Relaxed point defects in ZnGeP2 (I-42d)

Each is one defect in a periodic cell, named by the atoms that it adds and removes. Nearby atoms may have rearranged, and its site needn't be the most stable one. Unless it was free, the lattice is the bulk crystal's, which may come from another functional.

One interstitial Ge atom (Ge13P24Zn12, charge +1, atomic moments summing to 0.5 μB), loosely relaxed in r2SCAN:
49
Lattice="2.7235 -8.1706 -5.3644 2.7235 8.1706 -5.3644 8.1706 -2.7235 5.3644" pbc="T T T"
Zn 5.485 -2.497 -7.784
P 4.195 1.249 -6.831
P 4.031 -4.134 -6.665
P 6.925 -1.26 -6.607
Ge 5.443 -5.469 -5.368
Ge 10.86 -0.008 -5.374
Zn 8.142 2.703 -5.393
Zn 8.181 -2.74 -5.3
Ge 5.458 0 -5.329
P 4.095 -6.826 -4.056
P 6.76 -4.093 -4.025
P 12.2 -4.089 -4.017
P 4.09 -1.363 -4.036
P 9.522 -1.331 -3.999
P 6.791 1.363 -4.004
P 4.157 4.065 -4.046
Zn 2.752 -5.421 -2.755
Ge 5.473 -8.142 -2.717
Zn 8.156 -5.445 -2.7
Ge 5.422 -2.733 -2.7
Ge 10.84 -2.727 -2.712
Zn 2.694 -0.022 -2.707
Zn 8.125 -0.03 -2.673
Ge 5.428 2.659 -2.665
Zn 8.126 5.426 -2.713
P 6.81 -6.821 -1.357
P 4.064 -4.073 -1.361
P 9.507 -4.073 -1.364
P 1.314 -1.386 -1.376
P 4.042 1.35 -1.354
P 9.507 1.384 -1.381
P 6.727 4.095 -1.378
P 9.466 -9.567 -1.325
P 6.777 -1.415 -1.348
Zn 10.934 -0.293 -0.234
Ge 2.711 -2.687 -0.067
Ge 8.065 2.754 -0.051
Zn 10.858 -5.415 -0.003
Ge 8.105 -2.793 -0.025
Zn 5.426 -0.028 -0.026
Zn 10.866 5.418 -0.002
P 9.499 -6.814 1.305
P 6.767 -4.128 1.329
P 4.045 -1.371 1.319
P 9.458 -1.435 1.302
P 6.771 1.351 1.326
Ge 10.019 1.39 1.284
Ge 8.152 -5.467 2.629
Ge 8.093 -0.058 2.684

P in place of one Zn atom (Ge12P25Zn11, charge +3), relaxed in r2SCAN:
48
Lattice="2.7235 -8.1706 -5.3644 2.7235 8.1706 -5.3644 8.1706 -2.7235 5.3644" pbc="T T T"
Zn 5.518 -2.722 -8.04
Ge 8.154 -0.08 -8.015
Zn 5.366 2.737 -8.036
P 4.073 -4.071 -6.73
P 6.786 -1.359 -6.653
P 4.092 1.342 -6.679
Ge 5.455 -5.42 -5.455
P 2.722 -8.163 -5.359
Zn 2.736 2.738 -5.372
Zn 8.151 2.715 -5.388
Zn 8.144 -2.78 -5.342
Ge 5.427 0.001 -5.329
Ge 10.847 0.003 -5.29
Ge 5.476 5.438 -5.294
P 4.037 -6.838 -4.071
P 12.302 -4.041 -4.061
P 6.732 -4.131 -3.993
P 4.068 -1.371 -4.008
P 9.511 -1.383 -4.015
P 6.793 1.363 -4.03
P 4.105 4.08 -4.021
Zn 8.175 -5.448 -2.692
Ge 5.427 -2.71 -2.683
Ge 10.895 -2.653 -2.67
Zn 8.136 -0.005 -2.689
Zn 2.739 0.059 -2.694
Ge 5.46 2.714 -2.699
Ge 10.81 2.736 -2.717
Zn 8.176 5.37 -2.685
P 6.817 -6.851 -1.372
P 9.552 -4.071 -1.384
P 4.049 -4.048 -1.369
P 9.54 1.356 -1.366
P 9.586 -9.566 -1.3
P 6.796 -1.382 -1.344
P 1.314 -1.311 -1.298
P 4.106 1.379 -1.342
P 6.796 4.052 -1.332
Ge 8.185 2.697 -0.074
Zn 10.883 -5.426 -0.014
Ge 8.191 -2.71 -0.05
Zn 5.476 0.018 0.009
P 9.505 -6.771 1.344
P 6.825 -4.066 1.28
P 9.536 -1.369 1.306
P 4.105 -1.348 1.377
P 6.864 1.381 1.362
Ge 8.254 0.001 2.639

P in place of one Zn atom (Ge12P25Zn11, charge +1), loosely relaxed in r2SCAN:
48
Lattice="2.7235 -8.1706 -5.3644 2.7235 8.1706 -5.3644 8.1706 -2.7235 5.3644" pbc="T T T"
Zn 5.515 -2.708 -8.095
Ge 8.119 -0.055 -8.103
Zn 5.365 2.687 -8.108
P 4.073 -4.067 -6.763
P 6.794 -1.342 -6.697
P 4.071 1.354 -6.675
Ge 5.417 -5.446 -5.464
Zn 8.167 -2.741 -5.379
Ge 5.614 5.284 -5.351
Ge 5.433 -0.002 -5.348
Zn 2.709 2.713 -5.3
Zn 8.174 2.733 -5.281
P 3.973 -6.91 -4.175
P 6.746 -4.112 -4.069
P 12.331 -3.992 -4.104
P 4.083 -1.377 -4.013
P 9.502 -1.324 -4.039
P 6.788 1.34 -3.996
P 4.158 4.053 -4.015
Zn 8.149 -5.42 -2.71
Ge 5.449 -2.749 -2.697
Ge 10.906 -2.633 -2.725
Ge 5.46 2.697 -2.664
Zn 2.716 -0.03 -2.644
Zn 8.148 -0.018 -2.642
Ge 10.928 2.752 -2.619
P 6.671 -6.729 -1.422
P 4.158 -4.2 -1.404
P 9.551 -4.046 -1.399
P 6.794 -1.412 -1.32
P 4.092 1.36 -1.338
P 9.557 1.363 -1.331
P 6.821 4.062 -1.342
P 9.417 -9.35 -1.176
P 1.517 -1.502 -1.176
Ge 8 -7.997 -0.01
Zn 10.882 -5.431 -0.025
Ge 8.189 -2.729 0.005
Zn 5.464 0.005 0.015
Ge 8.204 2.729 -0.048
P 9.468 -6.758 1.334
P 6.849 1.402 1.347
P 6.857 -4.058 1.401
P 4.119 -1.388 1.369
P 9.491 -1.38 1.405
Ge 8.13 0.008 2.708
Zn 5.504 -2.681 2.766
P 8.167 -2.766 5.137

P in place of one Zn atom (Ge12P25Zn11, charge +2, atomic moments summing to 0.5 μB), relaxed in r2SCAN:
48
Lattice="2.7235 -8.1706 -5.3644 2.7235 8.1706 -5.3644 8.1706 -2.7235 5.3644" pbc="T T T"
Zn 5.52 -2.711 -8.068
Ge 8.137 -0.067 -8.055
Zn 5.367 2.715 -8.061
P 4.078 -4.066 -6.747
P 6.792 -1.351 -6.671
P 4.082 1.346 -6.674
Ge 5.434 -5.435 -5.457
Zn 8.153 -2.765 -5.355
Ge 5.434 0.001 -5.335
Ge 10.79 0.081 -5.331
Zn 2.722 2.726 -5.338
Zn 8.161 2.719 -5.346
Ge 5.538 5.362 -5.329
P 4.005 -6.872 -4.11
P 12.314 -4.013 -4.074
P 6.738 -4.127 -4.028
P 4.078 -1.374 -4.014
P 9.505 -1.354 -4.025
P 6.794 1.352 -4.009
P 4.131 4.066 -4.018
Zn 8.164 -5.437 -2.698
Ge 5.437 -2.731 -2.693
Ge 10.896 -2.643 -2.693
Zn 2.734 0.019 -2.676
Zn 8.138 -0.014 -2.658
Ge 5.462 2.707 -2.681
Ge 10.869 2.74 -2.668
Zn 8.196 5.428 -2.657
P 6.747 -6.794 -1.392
P 4.106 -4.123 -1.383
P 9.55 -4.059 -1.387
P 9.479 -9.438 -1.265
P 1.433 -1.422 -1.256
P 6.789 -1.401 -1.329
P 4.1 1.371 -1.339
P 9.547 1.36 -1.348
P 6.81 4.061 -1.338
Ge 8.196 2.717 -0.061
Zn 10.884 -5.43 -0.02
Ge 8.188 -2.719 -0.021
Zn 5.47 0.013 0.013
P 9.49 -6.768 1.338
P 6.841 -4.07 1.337
P 4.104 -1.367 1.365
P 9.513 -1.373 1.355
P 6.858 1.395 1.353
Ge 8.196 0.01 2.67
P 8.167 -2.733 5.269

Zn in place of one P atom (Ge12P23Zn13, charge +1), loosely relaxed in r2SCAN:
48
Lattice="2.7235 -8.1706 -5.3644 2.7235 8.1706 -5.3644 8.1706 -2.7235 5.3644" pbc="T T T"
Zn 5.512 -2.676 -8.094
Ge 8.101 -0.105 -7.896
Zn 5.236 2.879 -7.838
P 4.069 -3.988 -6.834
P 4.11 1.257 -6.681
P 6.821 -1.467 -6.579
Ge 5.359 -5.351 -5.513
Zn 2.754 2.722 -5.36
Zn 8.207 -2.822 -5.281
Ge 5.486 -0.049 -5.314
Ge 10.887 -0.009 -5.33
Zn 4.233 -6.811 -4.024
P 6.741 -4.155 -4.019
P 12.247 -4.072 -4.024
P 4.087 -1.365 -4.015
P 9.555 -1.378 -4.001
P 6.817 1.359 -4.016
P 4.133 4.088 -4.038
Zn 8.135 -5.497 -2.686
Ge 5.459 -2.725 -2.715
Ge 10.879 -2.74 -2.685
Zn 2.75 0.045 -2.703
Zn 8.178 -0.002 -2.668
Ge 5.477 2.733 -2.694
P 9.545 -9.423 -1.376
P 9.492 -4.069 -1.367
P 4.076 1.44 -1.37
P 9.579 1.378 -1.357
P 6.808 -6.884 -1.318
P 4.123 -4.062 -1.335
P 1.423 -1.367 -1.345
P 6.782 -1.369 -1.342
P 6.843 4.067 -1.339
Zn 10.671 5.294 -0.241
Zn 10.903 -5.409 -0.051
Zn 5.479 -5.47 0.006
Ge 2.756 -2.714 0.033
Ge 8.165 -2.7 -0.022
Zn 5.405 0.033 -0.023
Ge 8.198 2.709 -0.027
P 9.548 -6.796 1.303
P 6.841 -4.067 1.332
P 9.515 -1.351 1.323
P 6.818 1.382 1.294
P 4.057 -1.32 1.377
Ge 8.184 0.06 2.617
Ge 8.194 -5.421 2.675
Zn 5.464 -2.714 2.684

Zn in place of one P atom (Ge12P23Zn13, charge +3), relaxed in r2SCAN:
48
Lattice="2.7235 -8.1706 -5.3644 2.7235 8.1706 -5.3644 8.1706 -2.7235 5.3644" pbc="T T T"
Zn 5.506 -2.752 -8.066
Ge 8.226 -0.156 -7.89
Zn 5.215 2.926 -7.846
P 4.02 -4.042 -6.776
P 4.11 1.275 -6.712
P 6.786 -1.422 -6.636
Ge 5.475 -5.301 -5.519
Zn 2.749 2.714 -5.375
Zn 8.257 -2.78 -5.339
Ge 5.475 -0.016 -5.314
Ge 10.91 -0.004 -5.337
Ge 5.459 5.435 -5.335
Zn 4.122 -6.79 -3.97
P 6.75 -4.083 -4.028
P 12.233 -4.115 -3.976
P 9.565 -1.356 -4.021
P 4.079 -1.347 -4.025
P 6.82 1.359 -4.017
P 4.121 4.059 -4.031
Zn 8.173 -5.463 -2.709
Ge 5.437 -2.692 -2.697
Ge 10.877 -2.741 -2.682
Zn 2.728 0.032 -2.698
Zn 8.187 -0.001 -2.675
Ge 5.485 2.721 -2.697
P 9.548 -9.452 -1.36
P 9.489 -4.053 -1.367
P 6.79 -1.356 -1.353
P 4.069 1.41 -1.36
P 9.569 1.372 -1.354
P 6.817 -6.842 -1.342
P 4.117 -4.071 -1.336
P 1.41 -1.369 -1.331
P 6.841 4.054 -1.35
Zn 10.68 5.26 -0.19
Zn 5.475 -5.466 0.005
Zn 10.888 -5.39 -0.036
Ge 8.155 -2.696 -0.022
Zn 5.427 0.018 -0.024
Ge 8.194 2.686 -0.018
P 9.526 -6.754 1.298
P 6.831 -4.066 1.32
P 9.526 -1.368 1.314
P 4.071 -1.345 1.346
P 6.809 1.369 1.303
Ge 8.183 0.01 2.605
Ge 8.168 -5.408 2.692
Zn 5.477 -2.733 2.69

Zn in place of one P atom (Ge12P23Zn13, charge -1), relaxed in r2SCAN:
48
Lattice="2.7235 -8.1706 -5.3644 2.7235 8.1706 -5.3644 8.1706 -2.7235 5.3644" pbc="T T T"
Zn 5.483 -2.677 -8.089
Ge 8.124 0.055 -7.974
Zn 5.254 2.713 -7.975
P 4.127 -4.04 -6.765
P 6.85 -1.399 -6.658
P 4.061 1.259 -6.652
Ge 5.444 -5.419 -5.38
Zn 2.771 -2.711 -5.389
Zn 13.435 -2.678 -5.386
Zn 8.223 -2.73 -5.325
Ge 5.49 -0.05 -5.346
Zn 2.723 2.724 -5.35
Zn 4.071 -6.859 -4.098
P 12.209 -4.105 -4.063
P 4.125 4.089 -4.05
P 6.842 -4.079 -4.029
P 4.116 -1.365 -3.998
P 9.601 -1.356 -4.01
P 6.821 1.353 -4.037
Zn 8.149 -5.483 -2.671
Ge 5.479 -2.755 -2.711
Ge 10.892 -2.766 -2.69
Zn 2.746 0.023 -2.658
Zn 8.191 -0.007 -2.683
Ge 5.477 2.725 -2.716
P 9.492 -9.479 -1.424
P 4.099 -4.121 -1.391
P 4.113 1.444 -1.367
P 6.824 4.069 -1.357
P 6.856 -6.882 -1.291
P 9.52 -4.077 -1.339
P 6.801 -1.387 -1.342
P 1.34 -1.32 -1.292
P 9.549 1.39 -1.347
Ge 8.224 -8.163 0.018
Zn 5.485 -5.47 -0.015
Ge 2.727 -2.721 -0.025
Ge 8.176 -2.712 -0.004
Zn 5.406 -0.006 -0.021
Ge 8.143 2.702 -0.009
P 6.821 -4.066 1.324
P 4.012 -1.341 1.326
P 6.801 1.34 1.321
P 9.546 -6.769 1.352
P 9.514 -1.353 1.351
Zn 5.411 -2.703 2.629
Ge 8.18 -5.399 2.691
Ge 8.185 0.043 2.675

Zn in place of one P atom (Ge12P23Zn13, charge -3), relaxed in r2SCAN:
48
Lattice="2.7235 -8.1706 -5.3644 2.7235 8.1706 -5.3644 8.1706 -2.7235 5.3644" pbc="T T T"
Zn 5.477 -2.7 -8.076
Zn 5.38 2.742 -8.048
P 4.103 -4.054 -6.746
P 6.854 -1.383 -6.685
P 4.078 1.322 -6.673
Zn 2.738 -2.731 -5.357
Zn 13.573 -2.705 -5.373
Ge 5.482 -0.031 -5.382
Zn 2.73 2.732 -5.354
Ge 5.354 -5.468 -5.314
Zn 8.208 -2.724 -5.334
P 12.238 -4.096 -4.074
P 6.844 1.351 -4.061
P 4.141 4.096 -4.051
Zn 3.985 -6.799 -3.998
P 6.82 -4.078 -4.045
P 4.115 -1.353 -4.01
P 9.608 -1.36 -4.019
Ge 5.391 -8.125 -2.726
Zn 8.126 -5.472 -2.666
Ge 5.454 -2.775 -2.704
Ge 10.927 -2.746 -2.688
Zn 8.196 -0.011 -2.686
Ge 5.484 2.702 -2.719
Zn 2.745 0.028 -2.646
P 9.529 -9.532 -1.385
P 4.049 -4.102 -1.375
P 4.098 1.46 -1.353
P 6.831 4.057 -1.357
P 6.827 -6.905 -1.324
P 9.529 -4.067 -1.345
P 6.792 -1.389 -1.346
P 1.334 -1.325 -1.315
P 9.538 1.401 -1.339
Zn 5.481 -5.458 -0.073
Ge 8.236 -8.16 -0.003
Ge 2.765 -2.673 -0.01
Ge 8.171 -2.709 -0.006
Zn 5.377 -0.016 -0.008
Ge 8.138 2.703 0.022
P 6.816 -4.076 1.302
P 6.781 1.332 1.333
P 9.508 -6.776 1.386
P 4.062 -1.368 1.394
P 9.504 -1.343 1.354
Zn 5.451 -2.726 2.648
Ge 8.183 -5.41 2.663
Ge 8.158 0.025 2.694

Zn in place of one P atom (Ge12P23Zn13, charge +2, atomic moments summing to 0.6 μB), relaxed in r2SCAN:
48
Lattice="2.7235 -8.1706 -5.3644 2.7235 8.1706 -5.3644 8.1706 -2.7235 5.3644" pbc="T T T"
Zn 5.512 -2.712 -8.086
Ge 8.161 -0.132 -7.899
Zn 5.229 2.899 -7.852
P 4.05 -4.011 -6.809
P 4.111 1.268 -6.698
P 6.803 -1.449 -6.607
Ge 5.411 -5.332 -5.505
Zn 2.754 2.717 -5.366
Zn 8.233 -2.801 -5.306
Ge 5.48 -0.034 -5.315
Ge 10.899 -0.002 -5.337
Ge 5.472 5.447 -5.336
Zn 4.185 -6.797 -3.992
P 6.744 -4.114 -4.024
P 12.228 -4.099 -3.998
P 4.081 -1.354 -4.02
P 9.561 -1.362 -4.013
P 6.817 1.359 -4.017
P 4.131 4.075 -4.036
Zn 8.159 -5.474 -2.699
Ge 5.445 -2.706 -2.705
Ge 10.876 -2.738 -2.682
Zn 2.74 0.04 -2.697
Zn 8.181 0 -2.673
Ge 5.48 2.727 -2.695
P 9.547 -9.441 -1.364
P 9.49 -4.057 -1.365
P 4.073 1.427 -1.362
P 9.575 1.371 -1.355
P 6.813 -6.861 -1.337
P 4.121 -4.07 -1.339
P 1.415 -1.367 -1.335
P 6.786 -1.362 -1.347
P 6.84 4.062 -1.344
Zn 10.668 5.268 -0.208
Zn 5.477 -5.47 0.004
Zn 10.9 -5.399 -0.047
Ge 8.158 -2.697 -0.019
Zn 5.416 0.026 -0.023
Ge 8.191 2.692 -0.026
P 9.537 -6.771 1.298
P 6.836 -4.069 1.326
P 9.52 -1.358 1.32
P 6.814 1.373 1.301
P 4.068 -1.335 1.362
Ge 8.184 0.034 2.616
Ge 8.18 -5.415 2.686
Zn 5.472 -2.727 2.688

Zn in place of one P atom (Ge12P23Zn13, charge -2, atomic moments summing to 0.5 μB), relaxed in r2SCAN:
48
Lattice="2.7235 -8.1706 -5.3644 2.7235 8.1706 -5.3644 8.1706 -2.7235 5.3644" pbc="T T T"
Zn 5.482 -2.682 -8.081
Ge 8.12 0.048 -8.046
Zn 5.333 2.723 -8.019
P 4.119 -4.044 -6.758
P 6.856 -1.387 -6.669
P 4.067 1.297 -6.664
Ge 5.404 -5.446 -5.355
Zn 2.75 -2.729 -5.371
Zn 13.506 -2.7 -5.38
Ge 5.482 -0.038 -5.368
Zn 2.723 2.727 -5.351
Zn 8.216 -2.727 -5.329
P 12.219 -4.102 -4.067
P 6.83 1.353 -4.051
P 4.13 4.094 -4.051
Zn 4.018 -6.816 -4.045
P 6.828 -4.076 -4.038
P 4.116 -1.362 -4.008
P 9.604 -1.355 -4.016
Zn 8.134 -5.474 -2.666
Ge 5.469 -2.76 -2.704
Ge 10.91 -2.751 -2.689
Zn 2.744 0.02 -2.655
Zn 8.194 -0.006 -2.684
Ge 5.479 2.715 -2.72
P 9.509 -9.506 -1.401
P 4.074 -4.102 -1.38
P 4.106 1.447 -1.364
P 6.826 4.058 -1.355
P 6.839 -6.898 -1.31
P 9.529 -4.073 -1.343
P 6.8 -1.385 -1.342
P 1.337 -1.327 -1.303
P 9.544 1.399 -1.342
Ge 8.23 -8.159 0.008
Zn 5.482 -5.463 -0.046
Ge 2.747 -2.698 -0.016
Ge 8.177 -2.712 -0.006
Zn 5.391 -0.012 -0.012
Ge 8.138 2.699 0.01
P 6.821 -4.072 1.315
P 6.787 1.336 1.332
P 9.524 -6.775 1.374
P 4.043 -1.362 1.359
P 9.506 -1.348 1.356
Zn 5.432 -2.721 2.642
Ge 8.183 -5.405 2.678
Ge 8.171 0.036 2.689

Zn in place of one Ge atom (Ge11P24Zn13, charge -2), relaxed in r2SCAN:
48
Lattice="2.7235 -8.1706 -5.3644 2.7235 8.1706 -5.3644 8.1706 -2.7235 5.3644" pbc="T T T"
Zn 5.434 -0.01 -10.703
Zn 5.498 -2.719 -8.041
Ge 8.156 -0.056 -8.046
Zn 5.398 2.702 -8.031
P 4.091 -4.107 -6.704
P 6.81 -1.335 -6.718
P 4.071 1.329 -6.702
Ge 5.453 -5.455 -5.365
Zn 8.141 -2.703 -5.403
Zn 5.452 0.001 -5.375
Ge 10.867 0.005 -5.359
Zn 2.747 2.703 -5.393
Ge 5.456 5.423 -5.365
Zn 2.742 -2.704 -5.336
Zn 8.157 2.69 -5.317
P 4.108 -6.813 -4.018
P 6.781 -4.079 -4.021
P 12.218 -4.08 -3.988
P 4.116 -1.365 -4.029
P 9.513 -1.356 -4.037
P 6.782 1.351 -4.012
P 4.116 4.063 -4.028
Zn 8.168 -5.439 -2.68
Ge 5.386 -2.727 -2.702
Ge 10.89 -2.659 -2.674
Zn 2.745 -0.051 -2.69
Zn 8.156 0.037 -2.684
Ge 5.504 2.713 -2.703
Ge 10.894 2.719 -2.68
P 6.799 -6.84 -1.356
P 6.806 -1.408 -1.357
P 4.092 1.394 -1.359
P 9.53 -9.503 -1.332
P 4.087 -4.1 -1.329
P 9.543 -4.056 -1.348
P 1.355 -1.391 -1.319
P 9.538 1.387 -1.319
P 6.81 4.075 -1.32
Ge 8.178 -2.722 -0.007
Zn 5.455 -0.005 -0.029
Ge 8.181 2.742 0.001
P 9.504 -6.803 1.327
P 6.839 -4.084 1.337
P 4.086 -1.366 1.32
P 6.83 1.364 1.331
P 9.521 -1.366 1.35
Zn 5.451 -2.727 2.682
Ge 8.177 0.001 2.678

Zn in place of one Ge atom (Ge11P24Zn13, charge -1, atomic moments summing to 0.6 μB), relaxed in r2SCAN:
48
Lattice="2.7235 -8.1706 -5.3644 2.7235 8.1706 -5.3644 8.1706 -2.7235 5.3644" pbc="T T T"
Zn 5.44 -0.005 -10.711
Zn 5.477 -2.727 -8.051
Ge 8.159 -0.043 -8.051
Zn 5.412 2.711 -8.048
P 4.088 -4.105 -6.709
P 6.789 -1.33 -6.743
P 4.094 1.327 -6.729
Ge 5.454 -5.453 -5.37
Zn 8.128 -2.696 -5.388
Ge 10.872 0.004 -5.363
Zn 2.757 2.692 -5.375
Ge 5.46 5.427 -5.359
Zn 2.737 -2.711 -5.339
Zn 5.446 -0.008 -5.326
Zn 8.164 2.693 -5.315
P 4.11 -6.809 -4.029
P 6.778 -4.074 -4.025
P 12.226 -4.079 -4.005
P 4.107 -1.379 -4.027
P 9.513 -1.351 -4.043
P 6.783 1.365 -4.016
P 4.123 4.06 -4.029
Zn 8.167 -5.439 -2.682
Ge 5.389 -2.73 -2.684
Ge 10.887 -2.677 -2.676
Zn 2.742 -0.05 -2.683
Zn 8.156 0.033 -2.68
Ge 5.499 2.716 -2.683
Ge 10.895 2.72 -2.672
P 6.799 -6.834 -1.357
P 6.809 -1.403 -1.358
P 4.093 1.388 -1.36
P 9.532 -9.507 -1.337
P 4.085 -4.104 -1.328
P 9.536 -4.057 -1.349
P 1.36 -1.392 -1.319
P 9.538 1.378 -1.324
P 6.812 4.086 -1.321
Ge 8.176 -2.721 0.001
Zn 5.455 -0.005 -0.025
Ge 8.175 2.738 0.012
P 9.499 -6.799 1.323
P 6.838 -4.085 1.338
P 4.09 -1.365 1.321
P 9.525 -1.368 1.348
P 6.826 1.361 1.332
Zn 5.453 -2.723 2.682
Ge 8.176 0.001 2.681

Ge in place of one Zn atom (Ge13P24Zn11, charge +2), loosely relaxed in r2SCAN:
48
Lattice="2.7235 -8.1706 -5.3644 2.7235 8.1706 -5.3644 8.1706 -2.7235 5.3644" pbc="T T T"
Ge 5.444 0 -10.724
Zn 5.491 -2.734 -8.032
Ge 8.17 -0.048 -8.025
Zn 5.394 2.745 -8.032
P 4.078 -4.092 -6.712
P 6.799 -1.351 -6.678
P 4.089 1.343 -6.693
Ge 5.464 -5.428 -5.419
Ge 5.439 0.003 -5.35
Zn 2.73 2.731 -5.37
Zn 8.153 -2.757 -5.349
Ge 10.862 0.011 -5.323
Ge 5.465 5.435 -5.32
P 4.092 -6.792 -4.019
P 6.761 -4.109 -4.004
P 12.241 -4.091 -4.01
P 4.091 -1.363 -4.019
P 9.528 -1.372 -4.024
P 6.793 1.365 -4.032
P 4.102 4.081 -4.022
Zn 8.176 -5.446 -2.689
Ge 5.437 -2.715 -2.685
Ge 10.881 -2.678 -2.667
Zn 2.739 0.036 -2.698
Zn 8.149 -0.002 -2.692
Ge 5.453 2.715 -2.698
Ge 10.835 2.719 -2.715
Zn 8.16 5.396 -2.691
P 9.531 -9.514 -1.35
P 6.813 -6.838 -1.359
P 4.065 -4.051 -1.355
P 9.539 -4.068 -1.36
P 9.533 1.365 -1.355
P 1.359 -1.376 -1.35
P 6.803 -1.382 -1.345
P 4.099 1.378 -1.346
P 6.794 4.055 -1.336
Zn 5.434 -5.45 -0.019
Zn 10.892 -5.43 -0.008
Ge 8.177 -2.717 -0.027
Zn 5.464 0.007 0
Ge 8.167 2.702 -0.049
P 9.508 -6.786 1.338
P 6.82 -4.075 1.306
P 9.524 -1.367 1.32
P 6.843 1.369 1.348
P 4.085 -1.353 1.356
Ge 8.223 0.008 2.647

Ge in place of one Zn atom (Ge13P24Zn11, charge +1, atomic moments summing to 0.5 μB), relaxed in r2SCAN:
48
Lattice="2.7235 -8.1706 -5.3644 2.7235 8.1706 -5.3644 8.1706 -2.7235 5.3644" pbc="T T T"
Ge 8.163 -0.031 -8.051
Zn 5.49 -2.733 -8.036
Zn 5.404 2.715 -8.047
P 4.078 -4.093 -6.713
P 6.809 -1.342 -6.692
P 4.08 1.338 -6.685
Ge 5.444 -5.444 -5.405
Zn 8.162 -2.739 -5.356
Ge 5.448 0.001 -5.353
Ge 10.832 0.065 -5.358
Zn 2.722 2.726 -5.353
Zn 8.166 2.714 -5.346
P 4.072 -6.826 -4.044
P 6.765 -4.098 -4.025
P 12.224 -4.085 -3.979
P 4.099 -1.365 -4.027
P 9.536 -1.352 -4.032
P 6.789 1.359 -4.007
P 4.116 4.083 -4.029
Zn 8.166 -5.437 -2.69
Ge 5.44 -2.729 -2.685
Ge 10.87 -2.682 -2.666
Zn 2.751 0.027 -2.707
Zn 8.165 -0.003 -2.672
Ge 5.45 2.724 -2.687
Zn 8.168 5.437 -2.679
P 6.764 -6.795 -1.366
P 4.115 -4.119 -1.359
P 1.479 -1.457 -1.358
P 9.457 -9.416 -1.346
P 9.524 -4.058 -1.346
P 6.799 -1.386 -1.338
P 4.091 1.382 -1.345
P 9.542 1.384 -1.339
P 6.806 4.068 -1.339
Zn 10.888 -5.433 -0.01
Ge 2.793 -2.786 0.005
Ge 8.158 -2.724 -0.002
Zn 5.452 0.002 -0.003
Ge 8.17 2.722 -0.025
P 9.508 -6.798 1.334
P 4.081 -1.367 1.341
P 9.503 -1.363 1.347
P 6.828 1.377 1.336
P 6.827 -4.081 1.355
Ge 8.168 -5.451 2.674
Ge 8.181 0.026 2.661
Ge 8.148 -2.763 5.266
